Relaxed crystal structures

Pd12Cu6Te (R-3), relaxed in r2SCAN:
{"group": "R-3", "cell": {"a": 11.838, "c": 6.705}, "sites": [["Pd", "18f", 0.0125, 0.1427, 0.6615], ["Pd", "18f", 0.0645, 0.5598, 0.6719], ["Cu", "18f", 0.0337, 0.2802, 0.3302], ["Te", "3a", 0, 0, 0]]}

Pd6Ag3Te (P21/m), relaxed in r2SCAN:
{"group": "P2_1/m", "cell": {"a": 8.859, "b": 4.079, "c": 9.108, "beta": 93.71}, "sites": [["Pd", "2e", 0.0451, 0.25, 0.4018], ["Pd", "2e", 0.2528, 0.25, 0.0032], ["Pd", "2e", 0.337, 0.25, 0.3136], ["Pd", "2e", 0.4541, 0.25, 0.5962], ["Pd", "2e", 0.6337, 0.25, 0.1866], ["Pd", "2e", 0.865, 0.25, 0.7926], ["Ag", "2e", 0.1589, 0.25, 0.7012], ["Ag", "2e", 0.7517, 0.25, 0.4924], ["Ag", "2e", 0.9457, 0.25, 0.1002], ["Te", "2e", 0.5844, 0.25, 0.8611]]}

Pd6Ag3Te (C2/m), relaxed in r2SCAN:
{"group": "C2/m", "cell": {"a": 8.735, "b": 4.134, "c": 8.984, "beta": 88.02}, "sites": [["Te", "2a", 0, 0, 0], ["Pd", "4i", 0.2974, 0, 0.0997], ["Pd", "4i", 0.6001, 0, 0.2033], ["Pd", "4i", 0.8998, 0, 0.2968], ["Ag", "4i", 0.1997, 0, 0.3989], ["Ag", "2d", 0, 0.5, 0.5]]}

Pd6Ag3Sn (C2/m), relaxed in r2SCAN:
{"group": "C2/m", "cell": {"a": 8.734, "b": 4.081, "c": 8.979, "beta": 88.14}, "sites": [["Sn", "2a", 0, 0, 0], ["Pd", "4i", 0.3001, 0, 0.0989], ["Pd", "4i", 0.5999, 0, 0.1986], ["Pd", "4i", 0.8994, 0, 0.2952], ["Ag", "4i", 0.1991, 0, 0.3973], ["Ag", "2d", 0, 0.5, 0.5]]}

Ag2Pd14Te9 (I4/m), relaxed in r2SCAN:
{"group": "I4/m", "cell": {"a": 9.032, "c": 11.97}, "sites": [["Ag", "4e", 0, 0, 0.3142], ["Pd", "4c", 0, 0.5, 0], ["Pd", "8h", 0.2948, 0.4063, 0], ["Pd", "16i", 0.0713, 0.2194, 0.1414], ["Te", "2a", 0, 0, 0], ["Te", "16i", 0.1278, 0.3105, 0.3539]]}

Ag2Pd14Te9 (I4/m), relaxed in PBEsol:
{"group": "I4/m", "cell": {"a": 8.939, "c": 11.764}, "sites": [["Ag", "4e", 0, 0, 0.3107], ["Pd", "4c", 0, 0.5, 0], ["Pd", "8h", 0.296, 0.4074, 0], ["Pd", "16i", 0.0724, 0.2224, 0.1379], ["Te", "2a", 0, 0, 0], ["Te", "16i", 0.1263, 0.3101, 0.3523]]}
